Relaxed crystal structures

NdSeCl (P21/c), relaxed in r2SCAN+rVV10:
{"group": "P2_1/c", "cell": {"a": 6.924, "b": 7.044, "c": 7.26, "beta": 101.44}, "sites": [["Nd", "4e", 0.198, 0.0538, 0.2935], ["Se", "4e", 0.0744, 0.7441, 0.5147], ["Cl", "4e", 0.4425, 0.1747, 0.6507]]}

AcSBr (P21/c), relaxed in r2SCAN+rVV10:
{"group": "P2_1/c", "cell": {"a": 7.526, "b": 7.196, "c": 7.462, "beta": 101.98}, "sites": [["Ac", "4e", 0.1889, 0.0302, 0.2896], ["S", "4e", 0.0384, 0.7503, 0.5095], ["Br", "4e", 0.4704, 0.2436, 0.6043]]}
